Relaxed structures: CrGe2

Films of CrGe2 with (001) faces were cut to different thicknesses. Each has the bulk's composition, and bare surfaces. The in-plane lattice was held at the bulk's, and all atoms relaxed.

CrGe2 (Pnma), relaxed in r2SCAN:
{"group": "Pnma", "cell": {"a": 6.177, "b": 3.361, "c": 8.183}, "sites": [["Cr", "4c", 0.2464, 0.25, 0.8308], ["Ge", "4c", 0.0557, 0.75, 0.639], ["Ge", "4c", 0.1393, 0.75, 0.0432]]}

The (001) surface of CrGe2 (Pnma), 4.1 Å film, spin-polarized, relaxed in PBEsol:
6
Lattice="6.1538 0 0 0 3.3368 0 0 0 15.7629" pbc="T T F"
Ge 5.816 0.834 6.701
Cr 1.5 2.503 6.783
Ge 3.898 2.503 7.002
Ge 2.256 0.834 8.76
Cr 4.654 0.834 8.98
Ge 0.337 2.503 9.062

The (001) surface of CrGe2 (Pnma), 8.2 Å film, spin-polarized, relaxed in PBEsol:
12
Lattice="6.1538 0 0 0 3.3368 0 0 0 19.8463" pbc="T T F"
Cr 1.497 2.503 6.619
Ge 5.852 0.834 6.92
Ge 3.903 2.503 7.237
Ge 2.271 0.834 8.33
Ge 0.338 2.503 9.14
Cr 4.6 0.834 9.151
Cr 1.523 0.834 10.695
Ge 3.415 2.503 10.706
Ge 5.348 0.834 11.516
Ge 0.827 2.503 12.61
Ge 2.775 0.834 12.926
Cr 4.574 2.503 13.227

The (001) surface of CrGe2 (Pnma), 8.2 Å film, spin-polarized, relaxed in r2SCAN (doubtful):
12
Lattice="6.1774 0 0 0 3.3613 0 0 0 19.8463" pbc="T T F"
Cr 1.502 2.521 6.526
Ge 5.822 0.84 6.886
Ge 3.936 2.521 7.172
Ge 2.29 0.84 8.295
Ge 0.349 2.521 9.15
Cr 4.633 0.84 9.161
Cr 1.544 0.84 10.686
Ge 3.438 2.521 10.697
Ge 5.379 0.84 11.551
Ge 0.847 2.521 12.675
Ge 2.733 0.84 12.96
Cr 4.591 2.521 13.321

The (001) surface of CrGe2 (Pnma), 12.3 Å film, spin-polarized, relaxed in PBEsol:
18
Lattice="6.1538 0 0 0 3.3368 0 0 0 23.9298" pbc="T T F"
Cr 1.49 2.503 6.617
Ge 5.842 0.834 6.926
Ge 3.895 2.503 7.261
Ge 2.264 0.834 8.311
Ge 0.316 2.503 9.109
Cr 4.582 0.834 9.193
Cr 1.518 0.834 10.635
Ge 3.418 2.503 10.804
Ge 5.3 0.834 11.568
Ge 0.854 2.503 12.362
Ge 2.736 0.834 13.126
Cr 4.636 2.503 13.295
Cr 1.572 2.503 14.737
Ge 5.838 0.834 14.821
Ge 3.89 2.503 15.619
Ge 2.259 0.834 16.669
Ge 0.312 2.503 17.004
Cr 4.664 0.834 17.313

The (001) surface of CrGe2 (Pnma), 12.3 Å film, spin-polarized, relaxed in r2SCAN (doubtful):
18
Lattice="6.1774 0 0 0 3.3613 0 0 0 23.9298" pbc="T T F"
Cr 1.371 2.521 6.409
Ge 5.67 0.84 6.671
Ge 3.842 2.521 6.693
Ge 2.279 0.84 8.136
Ge 0.392 2.521 8.96
Cr 4.634 0.84 9.099
Cr 1.54 0.84 10.567
Ge 3.477 2.521 10.772
Ge 5.314 0.84 11.58
Ge 0.863 2.521 12.35
Ge 2.7 0.84 13.157
Cr 4.638 2.521 13.363
Cr 1.543 2.521 14.83
Ge 5.786 0.84 14.969
Ge 3.899 2.521 15.794
Ge 2.335 0.84 17.237
Ge 0.508 2.521 17.258
Cr 4.807 0.84 17.52

The (001) surface of CrGe2 (Pnma), 16.3 Å film, spin-polarized, relaxed in PBEsol:
24
Lattice="6.1538 0 0 0 3.3368 0 0 0 28.0132" pbc="T T F"
Cr 1.496 2.503 6.617
Ge 5.847 0.834 6.928
Ge 3.902 2.503 7.264
Ge 2.269 0.834 8.308
Ge 0.319 2.503 9.111
Cr 4.588 0.834 9.201
Cr 1.524 0.834 10.628
Ge 3.423 2.503 10.8
Ge 5.299 0.834 11.587
Ge 0.857 2.503 12.351
Ge 2.752 0.834 13.108
Cr 4.648 2.503 13.332
Cr 1.571 2.503 14.681
Ge 5.829 0.834 14.905
Ge 3.934 2.503 15.663
Ge 2.222 0.834 16.426
Ge 0.346 2.503 17.213
Cr 4.601 0.834 17.385
Cr 1.511 0.834 18.813
Ge 3.396 2.503 18.902
Ge 5.346 0.834 19.705
Ge 0.825 2.503 20.749
Ge 2.77 0.834 21.085
Cr 4.573 2.503 21.396
